Relaxed structures: Cmcm SnSe(010) on P63/mmc MoSe2(0001)

5 cells of SnSe(010) on 9 of MoSe2(0001), with [101] along [1-100]; the film is strained by −0.7% and −4.5% in the plane and +1.4% along its normal. The learned potential PET-MAD placed the film on the substrate, for up to three pairs of terminations. DFT then relaxed up to 6 Å on each side of the interface, with the rest of the substrate held and the rest of the film rigid, and the same atoms of each slab alone.

The interface (36 Mo, 112 Se and 40 Sn atoms), relaxed in r2SCAN+rVV10:
188
Lattice="0 5.733 0 -14.8948 -2.8665 0 0 0 60.48" pbc="T T F"
Se -13.235 -1.911 6.648
Se -14.89 0.955 6.648
Se -11.58 0.955 6.648
Se -8.27 0.955 6.648
Se -4.96 0.955 6.648
Se -1.65 0.955 6.648
Se -9.925 3.822 6.648
Se -6.615 3.822 6.648
Se -3.305 3.822 6.648
Mo -14.892 -0.956 8.303
Mo -11.582 -0.956 8.303
Mo -8.272 -0.956 8.303
Mo -13.237 1.91 8.303
Mo -9.927 1.91 8.303
Mo -6.617 1.91 8.303
Mo -3.307 1.91 8.303
Mo -4.962 4.777 8.303
Mo -1.652 4.777 8.303
Se -13.237 -1.913 9.952
Se -14.892 0.954 9.952
Se -11.582 0.954 9.952
Se -8.273 0.954 9.952
Se -4.963 0.954 9.952
Se -1.653 0.954 9.952
Se -9.928 3.821 9.952
Se -6.617 3.821 9.952
Se -3.308 3.82 9.952
Se -11.585 -0.955 13.236
Se -8.275 -0.956 13.236
Se -4.965 -0.956 13.236
Se -13.24 1.911 13.236
Se -9.93 1.911 13.236
Se -6.62 1.911 13.236
Se -3.31 1.911 13.236
Se 0 1.911 13.236
Se -1.655 4.777 13.236
Mo -13.24 -1.911 14.896
Mo -9.93 -1.911 14.896
Mo -11.585 0.955 14.896
Mo -8.275 0.955 14.896
Mo -4.965 0.955 14.896
Mo -1.655 0.955 14.896
Mo -6.62 3.822 14.896
Mo -3.31 3.822 14.896
Mo 0 3.822 14.896
Se -11.585 -0.955 16.555
Se -8.275 -0.956 16.555
Se -4.965 -0.956 16.555
Se -13.24 1.911 16.555
Se -9.93 1.911 16.555
Se -6.62 1.911 16.555
Se -3.31 1.911 16.555
Se 0 1.911 16.555
Se -1.655 4.777 16.555
Se -13.24 -1.911 19.799
Se -9.93 -1.911 19.799
Se -11.585 0.955 19.799
Se -8.275 0.955 19.799
Se -4.965 0.955 19.799
Se -1.655 0.955 19.799
Se -6.62 3.822 19.799
Se -3.31 3.822 19.799
Se 0 3.822 19.799
Mo -11.585 -0.955 21.459
Mo -8.275 -0.956 21.459
Mo -4.965 -0.956 21.459
Mo -13.24 1.911 21.459
Mo -9.93 1.911 21.459
Mo -6.62 1.911 21.459
Mo -3.31 1.911 21.459
Mo 0 1.911 21.459
Mo -1.655 4.777 21.459
Se -13.24 -1.911 23.118
Se -9.93 -1.911 23.118
Se -11.585 0.955 23.118
Se -8.275 0.955 23.118
Se -4.965 0.955 23.118
Se -1.655 0.955 23.118
Se -6.62 3.822 23.118
Se -3.31 3.822 23.118
Se 0 3.822 23.118
Se -11.586 -0.965 26.367
Se -8.274 -0.962 26.367
Se -13.242 1.906 26.364
Se -9.933 1.904 26.364
Se -6.625 1.905 26.366
Se -3.313 1.902 26.366
Se -0.003 1.903 26.368
Se -4.965 4.77 26.365
Se -1.655 4.772 26.364
Mo -13.242 -1.92 28.026
Mo -11.589 0.948 28.021
Mo -4.972 0.947 28.023
Mo -1.659 0.946 28.025
Mo -8.281 0.951 28.024
Mo -9.928 3.812 28.024
Mo -6.617 3.816 28.025
Mo -3.307 3.814 28.021
Mo -0.001 3.819 28.022
Se -11.584 -0.962 29.677
Se -8.271 -0.961 29.68
Se -13.241 1.902 29.687
Se -9.938 1.901 29.687
Se -6.628 1.904 29.682
Se -3.319 1.903 29.679
Se -0.004 1.908 29.676
Se -4.958 4.77 29.683
Se -1.653 4.768 29.686
Sn -14.877 -2.434 32.817
Sn -5.942 0.446 32.823
Sn -11.903 0.473 32.817
Sn -8.923 3.304 32.823
Sn -2.963 3.329 32.82
Se -14.719 0.443 33.132
Se -8.756 0.446 33.138
Se -2.796 0.463 33.138
Se -11.741 3.332 33.138
Se -5.786 3.315 33.141
Se -14.711 -2.414 35.545
Se -11.733 0.467 35.542
Se -8.756 3.323 35.549
Se -2.802 3.332 35.546
Se -5.775 0.46 35.55
Sn -8.933 0.443 35.879
Sn -2.98 0.454 35.879
Sn -11.91 3.322 35.879
Sn -5.96 3.309 35.881
Sn -0.002 3.304 35.875
Sn -13.211 -0.936 38.779
Sn -7.254 -0.936 38.779
Sn -10.232 1.931 38.779
Sn -4.274 1.931 38.779
Sn -1.296 4.797 38.779
Se -10.224 -0.932 39.115
Se -13.203 1.934 39.115
Se -7.245 1.934 39.115
Se -1.287 1.934 39.115
Se -4.266 4.801 39.115
Se -13.201 -0.93 41.519
Se -7.243 -0.93 41.519
Se -10.222 1.936 41.519
Se -4.264 1.936 41.519
Se -1.285 4.803 41.519
Sn -10.229 -0.937 41.855
Sn -13.208 1.93 41.855
Sn -7.25 1.93 41.855
Sn -1.293 1.93 41.855
Sn -4.271 4.796 41.855
Sn -14.701 -2.369 44.729
Sn -11.722 0.498 44.729
Sn -5.764 0.498 44.729
Sn -8.743 3.364 44.729
Sn -2.785 3.364 44.729
Se -14.693 0.501 45.065
Se -8.735 0.501 45.065
Se -2.777 0.501 45.065
Se -11.714 3.367 45.065
Se -5.756 3.367 45.065
Se -14.691 -2.364 47.47
Se -11.712 0.503 47.47
Se -5.754 0.503 47.47
Se -8.733 3.369 47.47
Se -2.775 3.369 47.47
Sn -14.698 0.496 47.806
Sn -8.74 0.496 47.806
Sn -2.782 0.496 47.806
Sn -11.719 3.363 47.806
Sn -5.761 3.363 47.806
Sn -13.442 -0.98 50.701
Sn -7.484 -0.98 50.701
Sn -10.463 1.887 50.701
Sn -4.505 1.887 50.701
Sn -1.526 4.753 50.701
Se -10.26 -0.976 51.077
Se -13.239 1.89 51.077
Se -7.281 1.89 51.077
Se -1.323 1.89 51.077
Se -4.302 4.757 51.077
Se -13.224 -0.976 53.428
Se -7.266 -0.976 53.428
Se -10.245 1.89 53.428
Se -4.287 1.89 53.428
Se -1.308 4.757 53.428
Sn -10.429 -0.99 53.805
Sn -13.408 1.877 53.805
Sn -7.45 1.877 53.805
Sn -1.492 1.877 53.805
Sn -4.471 4.744 53.805

The strained slab of Cmcm SnSe(010) alone (40 Se and 40 Sn atoms), relaxed in r2SCAN+rVV10:
80
Lattice="0 5.733 0 -14.8948 -2.8665 0 0 0 34.56" pbc="T T F"
Sn -14.858 -2.408 6.773
Sn -11.88 0.457 6.771
Sn -5.922 0.46 6.769
Sn -8.901 3.324 6.77
Sn -2.943 3.325 6.77
Se -14.667 0.454 7.176
Se -8.709 0.452 7.178
Se -2.752 0.457 7.177
Se -11.688 3.32 7.178
Se -5.73 3.317 7.177
Se -14.668 -2.424 9.489
Se -11.689 0.443 9.487
Se -5.731 0.441 9.485
Se -8.709 3.308 9.486
Se -2.752 3.314 9.486
Sn -14.857 0.441 9.896
Sn -8.899 0.44 9.897
Sn -2.942 0.44 9.896
Sn -11.878 3.306 9.897
Sn -5.92 3.309 9.896
Sn -13.106 -1.035 12.776
Sn -7.149 -1.035 12.776
Sn -10.127 1.832 12.776
Sn -4.17 1.832 12.776
Sn -1.191 4.698 12.776
Se -10.119 -1.031 13.112
Se -13.098 1.835 13.112
Se -7.14 1.835 13.112
Se -1.182 1.835 13.112
Se -4.161 4.702 13.112
Se -13.096 -1.03 15.517
Se -7.138 -1.03 15.517
Se -10.117 1.837 15.517
Se -4.159 1.837 15.517
Se -1.18 4.704 15.517
Sn -10.124 -1.036 15.852
Sn -13.103 1.831 15.852
Sn -7.145 1.831 15.852
Sn -1.188 1.831 15.852
Sn -4.166 4.697 15.852
Sn -14.596 -2.468 18.727
Sn -11.617 0.398 18.727
Sn -5.659 0.399 18.727
Sn -8.638 3.265 18.727
Sn -2.68 3.265 18.727
Se -14.588 0.402 19.062
Se -8.63 0.402 19.062
Se -2.672 0.402 19.062
Se -11.609 3.268 19.062
Se -5.651 3.268 19.062
Se -14.586 -2.463 21.467
Se -11.607 0.404 21.467
Se -5.649 0.404 21.467
Se -8.628 3.27 21.467
Se -2.67 3.27 21.467
Sn -14.593 0.397 21.803
Sn -8.635 0.397 21.803
Sn -2.677 0.397 21.803
Sn -11.614 3.264 21.803
Sn -5.656 3.264 21.803
Sn -13.337 -1.079 24.698
Sn -7.379 -1.079 24.698
Sn -10.358 1.788 24.698
Sn -4.4 1.788 24.698
Sn -1.421 4.654 24.698
Se -10.155 -1.076 25.074
Se -13.134 1.791 25.074
Se -7.176 1.791 25.074
Se -1.218 1.791 25.074
Se -4.197 4.657 25.074
Se -13.119 -1.075 27.425
Se -7.161 -1.075 27.425
Se -10.14 1.791 27.425
Se -4.182 1.791 27.425
Se -1.203 4.658 27.425
Sn -10.324 -1.089 27.802
Sn -13.303 1.778 27.802
Sn -7.345 1.778 27.802
Sn -1.387 1.778 27.802
Sn -4.366 4.644 27.802
